Relaxed structures from a DFT study of S on C's site next to interstitial O in SiC (P63mc); 4H polytype

They can include metastable forms, forms that only their symmetry keeps from distorting, and reference structures, such as a clean host or a free molecule. Many lattices were held, and may come from another functional. Learned potentials proposed many of the starting structures, and made any amorphous part.

A supercell with the defect (47 C, 1 O, 1 S and 48 Si atoms), relaxed in r2SCAN:
97
Lattice="9.2337 5.3311 0 -9.2337 5.3311 0 0 5.3311 10.0772" pbc="T T T"
Si -3.067 5.325 0.017
Si 3.065 5.341 0.008
Si 6.145 5.325 0.003
Si 9.218 5.335 0.005
Si 1.539 8.008 0
Si 4.611 7.993 -0.001
S 1.765 2.534 1.73
C -1.727 2.586 1.813
C -0.027 5.531 1.814
C -6.106 5.263 1.889
C -3.051 5.314 1.899
C 3.039 5.323 1.903
C 6.116 5.3 1.892
C -4.535 7.986 1.889
C -1.537 8.043 1.884
C 1.544 8.044 1.891
C 4.578 7.97 1.886
C -0.014 10.696 1.903
Si -4.565 4.387 2.52
Si -1.44 4.382 2.53
Si 4.593 4.428 2.533
Si -3.005 7.089 2.52
Si 3.052 7.114 2.522
Si 6.073 7.064 2.502
Si -0.006 7.201 2.503
Si -1.558 9.791 2.523
Si 1.536 9.8 2.534
Si -0.198 1.824 2.613
Si 1.398 4.586 2.612
Si -5.842 6.926 2.599
O 0.054 3.52 2.877
C -1.582 4.462 4.45
C -6.129 7.093 4.424
C -3.074 7.107 4.418
C -0.002 7.124 4.411
C 3.079 7.116 4.421
C 6.143 7.097 4.405
C -4.615 9.769 4.422
C -1.546 9.766 4.42
C 1.538 9.773 4.428
C 4.618 9.766 4.415
C 1.585 4.495 4.483
C -0.024 12.373 4.485
Si -0.02 5.339 5.044
Si -7.706 8.004 5.026
Si -1.542 7.996 5.038
Si 1.537 7.996 5.038
Si 4.622 7.993 5.031
Si 3.081 10.646 5.045
Si -3.078 10.662 5.037
Si -3.09 5.335 5.053
Si 3.107 5.35 5.064
Si -4.599 8.004 5.054
Si 7.676 8.003 5.053
Si -0.01 10.631 5.072
C -0.013 5.329 6.92
C -4.617 7.995 6.931
C -1.549 7.993 6.926
C 1.539 7.994 6.943
C 4.629 7.993 6.914
C -6.132 10.663 6.937
C -3.079 10.663 6.922
C -0.004 10.652 6.948
C 3.08 10.67 6.917
C 6.141 10.667 6.938
C -1.547 13.328 6.936
C 1.543 13.327 6.916
Si 1.539 6.182 7.513
Si -0.028 8.89 7.547
Si 3.11 8.901 7.512
Si -1.549 6.213 7.554
Si -6.154 8.884 7.554
Si -3.086 8.892 7.556
Si 6.156 8.891 7.558
Si -4.607 11.554 7.563
Si -1.549 11.554 7.558
Si 1.54 11.554 7.551
Si 4.614 11.554 7.567
Si -0.004 14.215 7.552
C -1.549 6.206 9.437
C 1.541 6.174 9.395
C -6.156 8.884 9.445
C -3.092 8.891 9.438
C 3.117 8.906 9.394
C 6.155 8.887 9.448
C -1.551 11.56 9.44
C 1.546 11.564 9.434
C -0.023 8.892 9.453
C 4.607 11.55 9.459
C -4.609 11.551 9.456
C 0 14.222 9.45
Si 1.562 7.982 9.712
Si -1.583 7.969 10.066
Si -6.136 10.649 10.064
Si -0.001 10.71 10.064
Si -4.595 13.319 10.068
Si -1.538 13.334 10.073

A supercell with the defect (47 C, 1 O, 1 S and 48 Si atoms), relaxed in HSE06:
97
Lattice="9.2337 5.3311 0 -9.2337 5.3311 0 0 5.3311 10.0772" pbc="T T T"
Si -3.067 5.325 0.018
Si 3.064 5.341 0.008
Si 6.145 5.326 0.003
Si 9.218 5.335 0.006
Si 1.539 8.008 0
S 1.764 2.534 1.732
C -1.726 2.588 1.814
C -0.027 5.529 1.815
C -6.106 5.262 1.889
C -3.05 5.313 1.9
C 3.038 5.322 1.904
C 6.116 5.3 1.892
C -4.534 7.985 1.889
C -1.537 8.043 1.884
C 1.544 8.044 1.891
C 4.577 7.969 1.886
C -0.014 10.698 1.904
Si -4.564 4.386 2.519
Si -1.438 4.381 2.53
Si 4.592 4.428 2.533
Si -3.004 7.089 2.52
Si 3.051 7.113 2.522
Si 6.072 7.063 2.503
Si -0.006 7.202 2.504
Si -1.557 9.792 2.523
Si 1.535 9.8 2.534
Si -0.199 1.825 2.614
Si 1.397 4.587 2.613
Si -5.839 6.925 2.601
O 0.056 3.519 2.879
C -1.582 4.461 4.449
C -6.129 7.093 4.425
C -3.075 7.107 4.417
C -0.002 7.124 4.411
C 3.079 7.116 4.421
C 6.144 7.096 4.405
C -4.615 9.768 4.422
C -1.546 9.766 4.42
C 1.538 9.773 4.429
C 4.617 9.766 4.415
C 1.584 4.495 4.482
C -0.024 12.373 4.484
Si -0.021 5.338 5.041
Si -7.707 8.004 5.024
Si -1.542 7.995 5.038
Si 1.537 7.996 5.039
Si 4.622 7.993 5.03
Si 3.081 10.646 5.045
Si -3.078 10.662 5.037
Si -3.091 5.335 5.053
Si 3.107 5.35 5.064
Si -4.599 8.003 5.054
Si 7.677 8.003 5.052
Si -0.011 10.631 5.071
C -0.013 5.329 6.919
C -4.617 7.995 6.932
C -1.55 7.993 6.926
C 1.539 7.994 6.945
C 4.629 7.993 6.914
C -6.132 10.663 6.937
C -3.079 10.663 6.923
C -0.004 10.653 6.948
C 3.08 10.67 6.917
C 6.141 10.667 6.938
C -1.547 13.328 6.936
C 1.543 13.327 6.915
Si 1.539 6.181 7.512
Si -0.028 8.89 7.547
Si 3.11 8.901 7.511
Si -1.549 6.213 7.554
Si -6.154 8.884 7.553
Si -3.086 8.892 7.556
Si 6.156 8.891 7.558
Si -4.607 11.554 7.564
Si -1.549 11.554 7.558
Si 1.54 11.554 7.55
Si 4.614 11.554 7.567
Si -0.004 14.215 7.551
C -1.549 6.206 9.437
C 1.541 6.173 9.395
C -6.156 8.884 9.445
C -3.092 8.891 9.438
C 3.118 8.906 9.394
C 6.156 8.888 9.448
C -1.551 11.56 9.44
C 1.546 11.565 9.434
C -0.023 8.893 9.452
C 4.607 11.55 9.459
C -4.609 11.551 9.457
C 0 14.223 9.45
Si 1.562 7.982 9.709
Si -1.583 7.97 10.065
Si -6.136 10.649 10.064
Si -0.001 10.71 10.063
Si -4.595 13.319 10.067
Si -1.538 13.334 10.073
Si 4.611 13.324 10.076

A supercell with the defect (47 C, 1 O, 1 S and 48 Si atoms), relaxed in PBEsol:
97
Lattice="9.2337 5.3311 0 -9.2337 5.3311 0 0 5.3311 10.0772" pbc="T T T"
Si -3.068 5.326 0.017
Si 3.066 5.342 0.008
Si 6.146 5.326 0.003
Si 9.218 5.333 0.006
Si 1.539 8.006 0.001
Si 4.612 7.993 -0.001
S 1.766 2.533 1.726
C -1.726 2.59 1.813
C -0.029 5.528 1.815
C -6.108 5.259 1.889
C -3.051 5.314 1.9
C 3.04 5.323 1.903
C 6.117 5.299 1.892
C -4.532 7.989 1.889
C -1.537 8.044 1.883
C 1.545 8.044 1.892
C 4.577 7.97 1.886
C -0.014 10.694 1.903
Si -4.565 4.386 2.52
Si -1.445 4.385 2.527
Si 4.592 4.429 2.533
Si -3.004 7.09 2.521
Si 3.051 7.114 2.524
Si 6.071 7.062 2.504
Si -0.005 7.203 2.506
Si -1.558 9.792 2.524
Si 1.535 9.8 2.535
Si -0.197 1.815 2.611
Si 1.407 4.59 2.61
Si -5.835 6.922 2.603
O 0.058 3.517 2.889
C -1.584 4.462 4.446
C -6.132 7.094 4.426
C -3.076 7.107 4.417
C -0.002 7.123 4.411
C 3.079 7.116 4.422
C 6.145 7.097 4.404
C -4.615 9.769 4.422
C -1.546 9.765 4.42
C 1.538 9.772 4.429
C 4.616 9.767 4.415
C 1.588 4.496 4.483
C -0.023 12.37 4.486
Si -0.02 5.337 5.038
Si -7.708 8.005 5.02
Si -1.543 7.995 5.038
Si 1.537 7.995 5.041
Si 4.623 7.994 5.03
Si 7.677 8.004 5.049
Si 3.079 10.646 5.045
Si -3.078 10.662 5.037
Si -3.093 5.336 5.054
Si 3.11 5.352 5.067
Si -4.6 8.004 5.055
Si -0.011 10.627 5.075
C -0.014 5.328 6.917
C -4.617 7.996 6.932
C -1.551 7.992 6.926
C 1.539 7.994 6.948
C 4.63 7.992 6.914
C -6.13 10.663 6.939
C -3.079 10.663 6.922
C 3.08 10.672 6.917
C 6.14 10.667 6.938
C -1.547 13.328 6.934
C 1.542 13.328 6.913
C -0.005 10.652 6.951
Si 1.538 6.179 7.511
Si -0.03 8.89 7.548
Si 3.111 8.903 7.511
Si 1.539 11.555 7.55
Si -1.549 6.213 7.553
Si -6.155 8.884 7.554
Si -3.086 8.893 7.556
Si 6.156 8.892 7.558
Si -4.606 11.555 7.566
Si -1.549 11.555 7.557
Si 4.614 11.555 7.568
Si -0.004 14.215 7.55
C -1.548 6.205 9.437
C 1.54 6.169 9.395
C -6.156 8.883 9.445
C -3.093 8.892 9.438
C 3.121 8.909 9.394
C 6.156 8.888 9.448
C -1.553 11.56 9.439
C 1.547 11.564 9.434
C 0 14.221 9.45
C -0.027 8.894 9.453
C -4.609 11.552 9.458
C 4.608 11.55 9.46
Si 1.561 7.982 9.7
Si -1.582 7.97 10.064
Si -6.137 10.65 10.065
Si -0.001 10.709 10.061
Si -4.596 13.32 10.069
Si -1.538 13.333 10.073

A supercell with the defect (47 C, 1 O, 1 S and 48 Si atoms), relaxed in RPBE:
97
Lattice="9.2337 5.3311 0 -9.2337 5.3311 0 0 5.3311 10.0772" pbc="T T T"
Si -3.068 5.326 0.017
Si 3.066 5.342 0.008
Si 6.146 5.326 0.003
Si 9.218 5.333 0.005
Si 1.539 8.006 0.001
Si 4.612 7.994 -0.001
S 1.765 2.534 1.724
C -1.727 2.59 1.811
C -0.029 5.528 1.813
C -6.109 5.259 1.888
C -3.052 5.314 1.9
C 3.041 5.323 1.903
C 6.117 5.299 1.892
C -4.532 7.99 1.888
C -1.538 8.043 1.884
C 1.545 8.044 1.892
C 4.577 7.97 1.886
C -0.013 10.694 1.902
Si -4.565 4.387 2.52
Si -1.447 4.386 2.527
Si 4.592 4.429 2.533
Si -3.005 7.09 2.521
Si 3.051 7.114 2.524
Si 6.072 7.063 2.504
Si -0.005 7.202 2.505
Si -1.558 9.791 2.524
Si 1.535 9.799 2.535
Si -0.197 1.813 2.611
Si 1.408 4.592 2.61
Si -5.837 6.923 2.602
O 0.058 3.517 2.894
C -1.586 4.464 4.448
C -6.133 7.095 4.426
C -3.076 7.107 4.417
C -0.002 7.123 4.411
C 3.08 7.117 4.422
C 6.145 7.097 4.404
C -4.614 9.769 4.422
C -1.546 9.764 4.42
C 1.538 9.772 4.429
C 4.616 9.768 4.415
C 1.59 4.498 4.485
C -0.023 12.368 4.488
Si -0.02 5.337 5.039
Si -7.708 8.005 5.022
Si -1.543 7.994 5.038
Si 1.537 7.995 5.04
Si 4.623 7.994 5.03
Si 7.677 8.004 5.05
Si 3.079 10.647 5.045
Si -3.078 10.662 5.037
Si -3.094 5.337 5.055
Si 3.112 5.353 5.068
Si -4.6 8.005 5.054
Si -0.011 10.626 5.075
C -0.014 5.328 6.918
C -4.617 7.996 6.932
C -1.551 7.991 6.926
C 1.539 7.994 6.948
C 4.63 7.992 6.914
C -6.13 10.664 6.94
C -3.079 10.663 6.922
C 3.08 10.672 6.916
C 6.139 10.667 6.939
C -1.547 13.328 6.935
C 1.542 13.327 6.914
C -0.004 10.652 6.951
Si 1.539 6.179 7.511
Si -0.03 8.889 7.549
Si 3.111 8.903 7.51
Si -1.549 6.213 7.554
Si -6.155 8.884 7.554
Si -3.086 8.892 7.556
Si 6.156 8.892 7.558
Si -4.605 11.555 7.566
Si -1.549 11.555 7.557
Si 1.539 11.555 7.55
Si 4.613 11.555 7.568
Si -0.003 14.215 7.551
C -1.548 6.205 9.436
C 1.54 6.168 9.395
C -6.156 8.883 9.445
C -3.093 8.892 9.438
C 3.122 8.91 9.394
C 6.156 8.888 9.448
C -1.553 11.56 9.439
C 1.547 11.564 9.434
C 0 14.221 9.45
C -0.027 8.894 9.453
C -4.609 11.552 9.458
C 4.608 11.551 9.46
Si 1.561 7.982 9.698
Si -1.582 7.97 10.063
Si -6.137 10.649 10.064
Si -0.001 10.709 10.061
Si -4.596 13.32 10.068
Si -1.538 13.333 10.073
